Relaxed point defects in N2Th3Te2O (P-4m2)

Each is one defect in a periodic cell, named by the atoms that it adds and removes. Nearby atoms may have rearranged, and its site needn't be the most stable one. Unless it was free, the lattice is the bulk crystal's, which may come from another functional.

Th in place of one N atom (N31O16Te32Th49, charge +1), loosely relaxed in r2SCAN+rVV10:
128
Lattice="8.2113 8.2113 0 -8.2113 8.2113 0 0 0 20.8637" pbc="T T T"
N -1.618 2.052 0.032
N -3.787 4.053 0.021
N 4.424 8.263 0.021
N -1.83 10.264 0.021
N -5.825 6.009 0.146
N -1.743 6.116 0.075
N 2.386 6.307 0.146
N -3.82 8.141 0.066
N 0.257 8.219 0.056
N 2.317 10.264 0.091
N 0.257 12.308 0.056
N -3.821 12.386 0.066
N -1.743 14.412 0.075
Th -3.838 10.264 1.117
Th 0.303 6.14 1.198
Th 0.237 10.264 1.213
Th 4.425 10.264 1.176
Th 0.303 14.387 1.198
Th -3.757 6.087 1.263
Th 4.455 6.229 1.263
Th 0.145 2.052 1.638
Te -1.938 4.113 3.302
Te 2.187 4.12 3.261
Te -6.024 8.194 3.261
Te -1.95 8.231 3.261
Te 2.164 8.225 3.292
Te 6.273 8.203 3.302
Te -1.947 12.297 3.26
Te 2.165 12.302 3.293
Th -0.084 2.053 5.44
Th -4.182 10.264 5.44
Th -4.186 6.159 5.456
Th -0.071 6.162 5.451
Th 4.025 6.158 5.456
Th -0.07 10.264 5.453
Th 4.024 10.264 5.46
Th -0.071 14.366 5.451
O 1.98 2.053 6.463
N -0.07 4.117 6.48
N 4.036 4.103 6.471
O -2.125 6.161 6.463
O 1.979 6.16 6.477
O 6.086 6.155 6.463
N -4.175 8.214 6.471
N -0.068 8.211 6.477
N 4.038 8.21 6.481
N 8.141 8.2 6.481
O -2.126 10.264 6.464
O 1.979 10.264 6.486
O 6.076 10.264 6.484
N -0.068 12.317 6.477
N 4.038 12.318 6.481
O 1.979 14.368 6.476
Th -2.14 4.107 7.859
Th 1.96 4.102 7.854
Th -6.251 8.214 7.854
Th -2.142 8.214 7.854
Th 1.964 8.21 7.867
Th 6.071 8.209 7.859
Th -2.143 12.315 7.854
Th 1.964 12.318 7.867
Te -0.106 2.053 9.329
Te -4.206 6.168 9.318
Te -0.11 6.161 9.325
Te 4.004 6.15 9.318
Te -4.207 10.264 9.32
Te -0.109 10.264 9.326
Te 3.997 10.262 9.33
Te -0.112 14.366 9.324
Te -2.212 4.132 11.507
Te 1.909 4.098 11.506
Te -6.301 8.218 11.505
Te -2.217 8.22 11.53
Te 1.889 8.2 11.495
Te 5.998 8.185 11.508
Te -2.216 12.307 11.53
Te 1.888 12.327 11.496
Th -0.163 2.052 12.937
Th 3.91 10.264 12.925
Th 3.918 6.135 12.993
Th -4.293 6.18 12.993
Th -0.159 6.162 12.98
Th -4.28 10.264 13.022
Th -0.167 10.263 12.987
Th -0.159 14.365 12.98
O 5.94 10.264 14.233
N -0.163 4.124 14.327
N 3.895 8.195 14.326
N 8.048 8.192 14.327
O 1.874 10.264 14.346
N 3.896 12.332 14.326
O 1.865 2.052 14.368
N 3.927 4.094 14.422
O 1.888 6.149 14.393
O 5.991 6.128 14.356
O -2.22 6.188 14.356
N -4.284 8.222 14.422
N -0.166 8.212 14.38
O -2.225 10.264 14.399
N -0.166 12.315 14.379
O 1.888 14.378 14.393
Th -2.261 4.098 15.3
Th 5.95 8.218 15.3
Th 1.836 4.091 15.425
Th -6.376 8.224 15.425
Th -2.219 8.212 15.411
Th 1.876 8.221 15.404
Th -2.219 12.316 15.41
Th 1.876 12.306 15.404
Te -0.61 2.052 17.089
Te 3.872 10.263 17.507
Te -3.79 6.076 17.628
Te 4.42 6.239 17.628
Te -0.194 10.263 17.56
Te 0.242 6.191 17.671
Te -4.365 10.264 17.699
Te 0.24 14.337 17.672
Th 1.01 2.052 19.596
Th -1.765 4.136 19.732
Th 2.51 4.559 19.657
Th -5.701 7.757 19.657
Th 6.446 8.18 19.732
Th -1.753 8.186 19.777
Th 2.328 8.285 19.775
Th 2.328 12.243 19.775
Th -1.753 12.341 19.778
N 0.422 4.063 20.803
N -7.789 8.253 20.802

Th in place of one N atom (N31O16Te32Th49, charge +3), loosely relaxed in r2SCAN+rVV10:
128
Lattice="8.2113 8.2113 0 -8.2113 8.2113 0 0 0 20.8637" pbc="T T T"
N 1.938 2.055 0.003
N 1.931 14.394 0.019
Th 3.975 6.174 1.04
Th 3.977 10.269 1.015
Th -0.14 2.057 1.098
Th -4.213 6.173 1.103
Th -0.11 6.173 1.101
Th -4.205 10.284 1.095
Th -0.116 10.27 1.077
Th -0.16 14.406 1.093
Te 5.742 8.296 2.898
Te 2.273 12.12 3.233
Te -2 12.231 3.193
Te 2.116 4.087 3.308
Te 1.907 8.135 3.27
Te -2.165 8.173 3.27
Te -1.945 4.083 3.35
Te -6.461 8.207 3.414
Th 0.393 13.808 5.102
Th 4.121 6.034 5.325
Th 0.174 2.383 5.437
Th -3.939 6.117 5.419
Th 0.097 6.202 5.412
Th 0.13 10.088 5.368
Th -4.009 10.229 5.371
Th 4.273 10.26 5.426
Th 6.925 7.872 5.636
O -1.892 13.967 6.028
O -5.98 6.051 6.399
O -1.959 10.239 6.411
N 0.241 12.095 6.419
O -1.864 2.066 6.53
N -3.963 4.051 6.526
N 0.162 4.23 6.549
O -1.946 6.152 6.506
O 2.174 6.242 6.488
N 4.649 8.128 6.456
N -4.015 8.194 6.458
N 0.078 8.175 6.54
O 2.235 10.086 6.473
O -6.047 10.266 6.47
N -4.063 12.286 6.457
Th -1.97 12.264 7.726
Th -5.966 8.218 7.78
Th 2.174 12.285 7.85
Th 2.193 4.134 7.923
Th -1.972 4.156 7.928
Th -1.975 8.211 7.898
Th 2.07 8.193 7.935
Th 5.985 8.483 8.571
Te -0.037 14.525 8.84
Te 0.15 2.089 9.277
Te -4.062 6.169 9.346
Te -4.016 10.269 9.333
Te 0.053 10.29 9.342
Te 4.177 6.118 9.361
Te 0.069 6.174 9.4
Te 3.99 10.434 9.528
Te -2.024 8.228 11.549
Te -1.992 12.38 11.547
Te -2.02 4.121 11.554
Te 2.088 4.113 11.568
Te -6.169 8.206 11.554
Te 2.083 8.227 11.562
Te 2.008 12.424 11.557
Te 6.209 8.222 11.687
Th 0.033 2.086 13.107
Th -4.097 6.19 13.067
Th 0.018 6.18 13.059
Th 4.116 6.16 13.094
Th -4.086 10.28 13.052
Th 0.011 10.291 13.061
Th 4.103 10.31 13.089
Th 0.023 14.385 13.158
O -2.051 2.083 14.438
O 2.07 2.075 14.434
N -4.104 4.13 14.422
N 0.013 4.124 14.436
N 4.116 4.12 14.426
O -2.043 6.178 14.422
O 2.065 6.175 14.43
N -4.095 8.235 14.42
N 0.012 8.233 14.419
N 4.111 8.241 14.433
O -2.043 10.285 14.412
O 2.06 10.295 14.418
N 0.01 0.033 14.471
O -6.145 6.182 14.468
O 6.16 6.181 14.466
N 0.012 12.337 14.462
Th -2.042 4.134 15.481
Th 2.07 4.127 15.49
Th -6.132 8.242 15.502
Th -2.037 8.232 15.468
Th 2.063 8.234 15.474
Th 6.158 8.246 15.502
Th -2.048 12.325 15.491
Th 2.07 12.333 15.506
Te -0.049 2.072 17.586
Te -4.16 6.183 17.592
Te -0.063 6.168 17.579
Te 4.046 6.162 17.58
Te -4.161 10.275 17.584
Te -0.065 10.28 17.575
Te 4.048 10.293 17.577
Te -0.054 14.389 17.592
Th -2.162 4.134 19.685
Th 1.923 4.094 19.692
Th -6.272 8.223 19.715
Th -2.171 8.215 19.694
Th 1.914 8.217 19.654
Th 6.047 8.226 19.654
Th -2.163 12.32 19.678
Th 1.921 12.36 19.693
N 3.993 4.097 20.816
N 1.922 6.158 20.809
N 6.041 6.168 20.795
N -0.118 8.213 20.829
N 3.975 8.214 20.753
N 8.09 8.225 20.826
N -2.163 10.267 20.824
N 1.917 10.282 20.788
N 6.049 10.285 20.787
N -0.116 12.341 20.842
N 3.992 12.359 20.819
N -0.115 4.113 20.85
N -2.165 6.172 20.855
N -4.216 8.22 20.861

Th in place of one N atom (N31O16Te32Th49, charge +5), loosely relaxed in r2SCAN+rVV10:
128
Lattice="8.2113 8.2113 0 -8.2113 8.2113 0 0 0 20.8637" pbc="T T T"
Th 0.009 2.046 1.065
Th -4.092 6.163 1.088
Th 0.006 6.165 1.08
Th 4.124 6.162 1.08
Th -4.091 10.259 1.087
Th 0.007 10.258 1.079
Th 4.123 10.26 1.08
Th 0.009 14.375 1.066
Te -2.104 4.134 3.174
Te 1.969 4.072 3.174
Te -6.243 8.211 3.242
Te -2.134 8.21 3.214
Te 1.969 8.211 3.172
Te 6.163 8.209 3.232
Te -2.105 12.29 3.174
Te 1.971 12.35 3.173
Th -0.069 2.193 5.082
Th 3.907 6.053 5.126
Th 3.906 10.369 5.125
Th -0.068 14.228 5.081
Th -0.131 6.192 5.199
Th -0.131 10.231 5.199
Th -4.214 6.209 5.25
Th -4.215 10.213 5.251
O 6.048 6.093 6.072
N 3.943 8.211 6.108
O 6.047 10.329 6.072
O 1.887 1.975 6.299
N -0.101 4.099 6.255
N 3.956 4.055 6.268
O 1.916 6.131 6.251
O -2.147 6.167 6.308
N -0.1 8.211 6.3
O -2.147 10.256 6.308
O 1.916 10.291 6.251
N -0.102 12.324 6.255
N 3.956 12.368 6.268
O 1.887 14.448 6.299
N -4.2 8.211 6.393
Th 6.037 8.211 7.017
Th 1.904 8.211 7.544
Th 1.88 4.025 7.606
Th -2.154 4.151 7.586
Th -2.154 12.272 7.587
Th 1.878 12.397 7.606
Th -2.121 8.211 7.747
Th -6.106 8.212 7.789
Te -0.294 1.877 9.024
Te 3.892 5.947 8.975
Te 3.891 10.481 8.974
Te -0.292 14.546 9.023
Te -4.169 6.125 9.224
Te -0.02 6.12 9.179
Te -4.169 10.294 9.223
Te -0.023 10.302 9.181
Th 5.295 8.216 10.024
Te -1.933 8.212 11.539
Te 2.431 8.209 11.501
Te -1.958 3.993 11.619
Te 2.161 4.119 11.586
Te -6.121 8.205 11.622
Te 2.161 12.305 11.583
Te -1.954 12.422 11.619
Te 6.53 8.213 12.448
Th 0.141 6.147 13.104
Th -3.973 6.16 13.104
Th -3.973 10.26 13.103
Th 0.142 10.273 13.105
Th 0.243 2.17 13.302
Th 0.249 14.246 13.305
Th 4.237 6.082 13.356
Th 4.237 10.339 13.357
O -1.903 6.162 14.433
N -3.954 8.21 14.433
N 0.159 8.21 14.39
O -1.904 10.259 14.433
N 0.164 4.158 14.535
O -5.98 6.124 14.545
O 2.18 6.154 14.514
O -5.984 10.297 14.542
O 2.18 10.266 14.514
N 0.164 12.26 14.537
N -3.976 4.126 14.554
N 4.214 8.21 14.614
N -3.978 12.295 14.553
O -1.903 2.121 14.664
N -7.986 8.21 14.677
O -1.902 14.3 14.662
Th -1.903 8.21 15.486
Th 2.205 4.117 15.65
Th -1.899 4.171 15.616
Th -5.958 8.211 15.608
Th 2.162 8.211 15.596
Th 6.35 8.21 15.637
Th -1.9 12.25 15.614
Th 2.206 12.302 15.649
Te -4.01 6.163 17.627
Te 0.071 6.186 17.617
Te 0.072 10.234 17.615
Te -4.011 10.257 17.626
Te 0.093 2.089 17.654
Te 4.167 6.145 17.651
Te 4.168 10.274 17.654
Te 0.093 14.33 17.654
Th -2.044 4.109 19.706
Th 2.066 4.107 19.711
Th -6.142 8.211 19.7
Th -2.045 8.211 19.696
Th 2.063 8.211 19.706
Th 6.166 8.211 19.697
Th -2.044 12.313 19.705
Th 2.065 12.314 19.711
N -2.045 2.05 20.829
N -4.094 4.106 20.84
N 0.011 4.109 20.832
N -6.145 6.16 20.837
N -2.045 6.161 20.835
N 2.066 6.159 20.842
N -8.201 8.211 20.818
N -4.096 8.21 20.836
N 0.008 8.211 20.826
N 4.12 8.211 20.834
N -6.145 10.262 20.837
N -2.045 10.261 20.834
N 2.067 10.263 20.841
N -4.094 12.317 20.839
N 0.011 12.314 20.832
N -2.044 14.371 20.829

Th in place of one N atom (N31O16Te32Th49, charge -1), relaxed in r2SCAN+rVV10:
128
Lattice="8.2113 8.2113 0 -8.2113 8.2113 0 0 0 20.8637" pbc="T T T"
N -1.797 2.052 0.016
N -3.851 4.067 0.023
N 4.36 8.249 0.023
N -1.862 10.264 -0.001
N -5.867 6.03 0.14
N -1.786 6.104 0.058
N 2.344 6.286 0.14
N -3.837 8.13 0.079
N 0.211 8.209 0.06
N 2.26 10.264 0.082
N 0.211 12.319 0.059
N -3.837 12.397 0.079
N -1.786 14.424 0.058
Th -3.916 10.264 1.098
Th 0.261 6.102 1.173
Th 0.184 10.264 1.201
Th 4.376 10.264 1.178
Th 0.261 14.425 1.172
Th -3.794 6.085 1.256
Th 4.418 6.232 1.256
Th 0.106 2.053 1.567
Te -1.967 4.113 3.311
Te 2.147 4.12 3.284
Te -6.063 8.196 3.283
Te -1.974 8.237 3.262
Te 2.135 8.217 3.299
Te 6.249 8.203 3.309
Te -1.975 12.291 3.263
Te 2.133 12.309 3.301
Th -0.057 2.053 5.372
Th -4.173 6.162 5.429
Th -0.055 6.156 5.413
Th 4.038 6.154 5.429
Th -4.169 10.264 5.401
Th -0.058 10.264 5.424
Th 4.042 10.264 5.428
Th -0.055 14.372 5.413
O 1.997 2.053 6.445
O -2.11 6.16 6.442
O 6.101 6.157 6.441
O -2.114 10.264 6.443
N -0.056 4.117 6.463
N 4.054 4.101 6.452
O 1.991 6.161 6.461
N -4.158 8.216 6.453
N -0.053 8.21 6.456
N 4.051 8.211 6.461
N 8.156 8.2 6.462
O 1.992 10.264 6.465
O 6.095 10.264 6.454
N -0.053 12.318 6.456
N 4.051 12.317 6.46
O 1.991 14.367 6.46
Th -2.117 4.103 7.824
Th 1.974 4.097 7.824
Th -6.239 8.219 7.824
Th -2.124 8.211 7.825
Th 1.98 8.209 7.839
Th 6.096 8.214 7.823
Th -2.126 12.317 7.825
Th 1.981 12.319 7.839
Te -0.096 2.058 9.323
Te -4.188 6.167 9.298
Te -0.086 6.156 9.31
Te 4.023 6.16 9.298
Te -4.182 10.259 9.307
Te -0.092 10.267 9.309
Te 4.029 10.257 9.317
Te -0.089 14.364 9.308
Te -2.183 4.125 11.532
Te 1.932 4.105 11.524
Te -6.273 8.211 11.521
Te -2.189 8.219 11.548
Te 1.917 8.192 11.518
Te 6.017 8.19 11.531
Te 1.912 12.331 11.518
Te -2.182 12.307 11.55
Th -0.132 2.052 12.98
Th 3.943 6.129 13.032
Th -4.268 6.186 13.032
Th -0.131 6.16 13.026
Th -0.139 10.263 13.021
Th 3.936 10.264 12.965
Th -0.13 14.368 13.025
Th -4.257 10.264 13.052
O 5.967 10.264 14.265
O 1.895 2.052 14.397
N -0.132 4.118 14.361
N 3.955 4.1 14.435
O 1.915 6.144 14.428
O 6.02 6.127 14.385
O -2.192 6.189 14.386
N -4.257 8.216 14.435
N -0.139 8.215 14.404
N 3.922 8.196 14.355
N 8.079 8.198 14.361
O -2.189 10.264 14.4
O 1.904 10.264 14.375
N -0.139 12.313 14.404
N 3.923 12.331 14.356
O 1.915 14.384 14.427
Th -2.231 4.101 15.34
Th 5.981 8.215 15.34
Th 1.9 8.218 15.442
Th 1.9 12.309 15.442
Th 1.869 4.083 15.492
Th -6.342 8.233 15.492
Th -2.2 8.22 15.452
Th -2.2 12.307 15.451
Te -0.603 2.053 17.133
Te 3.886 10.263 17.536
Te -3.86 6.063 17.609
Te 4.351 6.253 17.607
Te -4.261 10.264 17.605
Te -0.15 10.262 17.588
Te 0.181 6.201 17.657
Te 0.181 14.326 17.656
Th 1.1 2.053 19.589
Th 2.496 4.531 19.642
Th -5.716 7.786 19.642
Th -1.818 4.103 19.725
Th 6.393 8.213 19.725
Th -1.792 8.184 19.775
Th 2.28 8.271 19.777
Th -1.793 12.344 19.775
Th 2.28 12.257 19.777
N 0.345 4.041 20.783
N -7.867 8.276 20.783

Th in place of one N atom (N31O16Te32Th49, charge +2, atomic moments summing to 0.6 μB), loosely relaxed in r2SCAN+rVV10:
128
Lattice="8.2113 8.2113 0 -8.2113 8.2113 0 0 0 20.8637" pbc="T T T"
N 1.839 2.042 0.028
N -4.307 8.212 0.007
N 1.839 14.381 0.028
Th 3.86 6.16 0.996
Th 3.86 10.262 0.996
Th -0.254 2.033 1.13
Th -4.306 6.158 1.115
Th -0.206 6.166 1.092
Th -4.306 10.266 1.114
Th -0.206 10.256 1.092
Th -0.253 14.39 1.13
Te 5.561 8.209 2.753
Te 1.837 8.208 3.222
Te -1.98 4.142 3.32
Te 2.176 4.195 3.288
Te -2.238 8.208 3.271
Te 2.172 12.228 3.282
Te -1.983 12.283 3.32
Te -6.419 8.207 3.397
Th 0.313 2.518 5.329
Th 7.033 8.211 5.33
Th 0.312 13.903 5.33
Th -3.943 6.148 5.438
Th 4.25 6.101 5.386
Th 0.145 6.261 5.404
Th 0.145 10.161 5.404
Th -3.943 10.272 5.439
Th 4.25 10.321 5.385
O -1.792 2.136 6.311
O -1.792 14.285 6.313
N 4.626 8.211 6.373
N -3.949 4.081 6.525
O -5.98 6.086 6.491
O -1.915 6.169 6.486
O 2.239 6.281 6.479
N -3.998 8.21 6.483
N 0.119 8.211 6.541
O 2.239 10.141 6.48
O -5.98 10.335 6.491
O -1.914 10.253 6.486
N -3.949 12.341 6.523
N 0.237 4.296 6.56
N 0.237 12.125 6.561
Th -5.969 8.211 7.814
Th -1.917 4.139 7.877
Th 2.234 4.151 7.946
Th -1.94 8.211 7.905
Th 2.137 8.211 7.91
Th -1.917 12.283 7.878
Th 2.234 12.269 7.948
Th 6.116 8.209 8.357
Te 0.137 2.045 9.213
Te 0.139 14.374 9.218
Te -3.999 6.16 9.349
Te -3.997 10.261 9.347
Te 4.183 6.107 9.421
Te 0.115 6.172 9.385
Te 0.115 10.252 9.386
Te 4.185 10.309 9.421
Te -1.973 4.095 11.542
Te -1.973 12.334 11.543
Te 2.108 4.086 11.552
Te -6.107 8.208 11.558
Te -1.983 8.207 11.552
Te 2.126 8.21 11.564
Te 6.251 8.208 11.62
Te 2.108 12.341 11.553
Th 0.059 10.263 13.049
Th 0.069 2.056 13.091
Th 4.16 6.146 13.072
Th -4.046 6.163 13.055
Th 0.06 6.157 13.05
Th -4.046 10.258 13.053
Th 4.161 10.274 13.072
Th 0.069 14.365 13.092
O -2.005 2.053 14.426
N -4.057 4.107 14.415
N 0.053 4.102 14.425
O -6.106 6.156 14.431
O -2.003 6.156 14.412
O 2.103 6.154 14.414
N -8.161 8.211 14.441
N -4.053 8.211 14.419
N 0.053 8.21 14.413
N 4.154 8.21 14.421
O -6.106 10.264 14.431
O -2.004 10.264 14.411
O 2.103 10.267 14.413
N -4.056 12.313 14.415
N 0.053 12.319 14.425
O -2.006 14.367 14.426
Th -1.997 4.109 15.47
Th 2.114 4.107 15.478
Th -6.093 8.21 15.479
Th -1.991 8.21 15.463
Th 2.111 8.21 15.463
Th 6.208 8.21 15.478
Th -1.996 12.311 15.471
Th 2.113 12.313 15.478
Te -0.084 2.043 17.588
Te -0.101 6.149 17.572
Te 4.021 6.148 17.57
Te -4.202 6.167 17.591
Te -4.201 10.257 17.593
Te -0.102 10.271 17.573
Te 4.017 10.272 17.569
Te -0.083 14.377 17.591
Th 1.808 8.211 19.627
Th -2.253 4.118 19.687
Th 1.817 4.064 19.692
Th -6.373 8.211 19.738
Th -2.268 8.212 19.704
Th 5.957 8.211 19.655
Th -2.252 12.305 19.687
Th 1.817 12.359 19.691
N 3.863 8.211 20.697
N 3.895 4.07 20.809
N 1.811 6.144 20.775
N 5.951 6.149 20.787
N -0.211 8.211 20.822
N 7.993 8.211 20.845
N 1.811 10.278 20.775
N 5.951 10.274 20.786
N 3.895 12.353 20.81
N -0.208 4.092 20.861
N -2.256 6.163 20.852
N -2.256 10.26 20.852
N -0.208 12.331 20.862

Th in place of one N atom (N31O16Te32Th49, charge +4, atomic moments summing to 0.7 μB), loosely relaxed in r2SCAN+rVV10:
128
Lattice="8.2113 8.2113 0 -8.2113 8.2113 0 0 0 20.8637" pbc="T T T"
Th -0.002 2.047 1.072
Th -4.099 6.162 1.089
Th -0.002 6.164 1.084
Th 4.117 6.164 1.081
Th -4.099 10.259 1.089
Th -0.002 10.258 1.083
Th 4.117 10.258 1.081
Th -0.002 14.375 1.071
Te -2.105 4.138 3.161
Te 1.98 4.076 3.16
Te -6.234 8.21 3.225
Te -2.127 8.211 3.202
Te 1.966 8.212 3.157
Te 6.148 8.211 3.2
Te -2.106 12.284 3.161
Te 1.981 12.346 3.158
Th -0.049 2.188 5.088
Th 3.915 6.057 5.117
Th 3.915 10.365 5.117
Th -0.051 14.234 5.085
Th -4.202 6.204 5.241
Th -0.117 6.187 5.203
Th -4.203 10.219 5.242
Th -0.117 10.235 5.202
O 6.052 6.063 6.056
N 3.942 8.211 6.079
O 6.053 10.358 6.057
O 1.929 6.131 6.245
O 1.928 10.292 6.244
N -0.088 12.323 6.249
O 1.911 1.987 6.281
N -0.087 4.099 6.252
N 3.964 4.057 6.256
O -2.137 6.165 6.295
N -0.089 8.211 6.291
O -2.138 10.257 6.296
N 3.964 12.365 6.255
O 1.911 14.436 6.279
N -4.186 8.211 6.367
Th 6.084 8.21 6.97
Th 1.93 8.212 7.54
Th 1.9 4.03 7.605
Th -2.149 4.141 7.575
Th -2.148 12.282 7.575
Th 1.898 12.394 7.602
Th -2.116 8.211 7.733
Th -6.106 8.211 7.761
Te -0.252 1.882 9.011
Te 3.911 5.953 8.984
Te 3.904 10.477 8.983
Te -0.251 14.541 9.013
Te -4.16 6.127 9.208
Te -0.025 6.121 9.169
Te -4.157 10.297 9.208
Te -0.025 10.302 9.168
Th 5.403 8.219 9.981
Te -1.937 8.211 11.548
Te 2.4 8.211 11.54
Te -1.955 3.995 11.628
Te 2.156 4.115 11.601
Te -6.12 8.211 11.63
Te 2.155 12.304 11.602
Te -1.955 12.42 11.63
Te 6.499 8.207 12.493
Th -3.979 6.159 13.114
Th 0.14 6.155 13.11
Th -3.979 10.26 13.114
Th 0.14 10.265 13.111
Th 0.238 2.162 13.312
Th 0.239 14.256 13.312
Th 4.221 6.091 13.351
Th 4.221 10.328 13.353
O -1.912 6.161 14.443
N -3.96 8.21 14.449
N 0.148 8.21 14.409
O -1.912 10.258 14.444
N 0.159 4.154 14.545
O 2.172 6.153 14.528
O 2.172 10.267 14.529
N 0.159 12.266 14.547
N -3.987 4.123 14.56
O -5.987 6.125 14.559
N 4.199 8.21 14.643
O -5.988 10.295 14.559
N -3.988 12.297 14.559
O -1.914 2.119 14.68
N -7.991 8.21 14.711
O -1.914 14.3 14.681
Th -1.909 8.21 15.492
Th -1.908 4.167 15.613
Th -5.963 8.21 15.623
Th 2.153 8.21 15.606
Th -1.909 12.252 15.613
Th 2.199 4.12 15.654
Th 6.336 8.209 15.651
Th 2.2 12.3 15.654
Te -4.013 6.165 17.633
Te 0.06 6.181 17.623
Te 0.06 10.239 17.625
Te -4.014 10.256 17.633
Te 0.082 2.085 17.66
Te 4.157 6.146 17.659
Te 4.158 10.275 17.659
Te 0.081 14.335 17.659
Th -2.051 4.109 19.705
Th 2.057 4.107 19.715
Th -6.152 8.211 19.701
Th -2.053 8.211 19.695
Th 2.055 8.211 19.707
Th 6.16 8.211 19.694
Th -2.051 12.312 19.705
Th 2.057 12.315 19.715
N -2.052 2.05 20.825
N -4.1 4.106 20.84
N 0.002 4.108 20.834
N -6.154 6.161 20.84
N -2.052 6.162 20.833
N 2.058 6.16 20.843
N 6.16 6.16 20.826
N -8.209 8.211 20.82
N -4.103 8.211 20.835
N -0.001 8.211 20.825
N 4.114 8.211 20.828
N -6.154 10.261 20.84
N -2.052 10.26 20.833
N 2.058 10.262 20.843
N -4.1 12.316 20.84
N 0.002 12.314 20.834

Th in place of one N atom (N31O16Te32Th49, charge -2, atomic moments summing to 1.6 μB), loosely relaxed in r2SCAN+rVV10:
128
Lattice="8.2113 8.2113 0 -8.2113 8.2113 0 0 0 20.8637" pbc="T T T"
N -3.74 4.062 0.005
N 0.445 4.084 0.033
N -7.766 8.232 0.033
N 4.471 8.253 0.005
N -1.717 6.144 0.093
N -3.798 8.146 0.12
N 0.29 8.235 0.062
N -1.792 10.264 0.08
N 2.369 10.264 0.087
N 0.29 12.292 0.062
N -3.798 12.381 0.12
N -1.717 14.384 0.094
N -5.797 5.998 0.199
N 2.414 6.318 0.199
Th 4.511 10.264 1.123
Th 0.331 6.145 1.224
Th -3.819 10.264 1.225
Th 0.289 10.264 1.218
Th 0.331 14.382 1.224
Th -3.722 6.084 1.274
Th 4.489 6.231 1.274
Th 0.251 2.052 1.489
Te -1.917 4.087 3.301
Te 2.19 4.14 3.301
Te -6.021 8.176 3.301
Te -1.9 8.196 3.283
Te 6.293 8.229 3.301
Te 2.194 8.251 3.31
Te -1.899 12.333 3.283
Te 2.194 12.277 3.309
Th -4.171 10.264 5.337
Th -0.058 2.053 5.356
Th -4.18 6.162 5.415
Th -0.065 6.157 5.409
Th 4.031 6.154 5.416
Th -0.061 10.264 5.415
Th 4.037 10.264 5.413
Th -0.065 14.371 5.409
O 1.985 2.052 6.434
N 4.046 4.113 6.443
O -2.12 6.156 6.436
O 6.091 6.16 6.436
N -4.166 8.204 6.443
O -2.118 10.264 6.422
O 6.089 10.264 6.444
N -0.063 4.11 6.451
O 1.984 6.161 6.453
N -0.059 8.212 6.453
N 4.045 8.214 6.456
N 8.148 8.206 6.451
O 1.989 10.264 6.464
N -0.059 12.316 6.453
N 4.045 12.313 6.456
O 1.984 14.366 6.453
Th -2.129 4.101 7.808
Th 1.968 4.091 7.802
Th -6.244 8.225 7.802
Th -2.15 8.217 7.803
Th 1.965 8.208 7.828
Th 6.082 8.215 7.808
Th -2.15 12.31 7.803
Th 1.965 12.32 7.828
Te -0.111 2.053 9.316
Te -4.21 6.165 9.294
Te -0.117 6.158 9.296
Te 4.001 6.151 9.294
Te -4.216 10.263 9.299
Te -0.115 10.264 9.3
Te 3.999 10.263 9.314
Te -0.117 14.369 9.295
Te -2.232 4.134 11.533
Te 1.881 4.088 11.524
Te -6.328 8.228 11.524
Te -2.238 8.222 11.55
Te 1.858 8.195 11.502
Te 5.978 8.182 11.532
Te -2.237 12.306 11.55
Te 1.857 12.332 11.503
Th 3.873 10.264 12.932
Th -0.184 2.052 12.99
Th 3.88 6.117 13.022
Th -4.331 6.199 13.022
Th -0.182 6.16 13.021
Th -0.201 10.264 13.018
Th -0.182 14.367 13.021
Th -4.314 10.264 13.078
O 5.888 10.264 14.227
N 3.851 8.188 14.325
O 1.84 10.264 14.349
N 3.851 12.339 14.325
O 1.832 2.052 14.417
N -0.192 4.129 14.359
O 1.86 6.145 14.42
O 5.96 6.115 14.37
O -2.251 6.201 14.37
N -0.197 8.213 14.401
N 8.02 8.187 14.359
O -2.253 10.264 14.417
N -0.197 12.315 14.401
O 1.861 14.383 14.42
N 3.898 4.094 14.453
N -4.313 8.222 14.453
Th -2.312 4.109 15.303
Th 5.899 8.207 15.303
Th 1.842 8.222 15.436
Th 1.842 12.305 15.436
Th 1.807 4.089 15.513
Th -6.404 8.227 15.513
Th -2.252 8.218 15.463
Th -2.252 12.31 15.463
Te -0.729 2.052 17.034
Te -0.247 10.264 17.536
Te 3.778 10.263 17.458
Te -3.79 6.06 17.631
Te 4.421 6.255 17.632
Te 0.252 6.242 17.696
Te -4.335 10.264 17.698
Te 0.251 14.285 17.696
Th 0.937 2.052 19.354
Th -1.685 4.175 19.717
Th 2.527 4.537 19.693
Th -5.684 7.778 19.693
Th 6.527 8.14 19.717
Th -1.747 8.21 19.82
Th 2.364 8.262 19.798
Th -1.747 12.317 19.82
Th 2.364 12.265 19.798
N -1.582 2.052 20.788
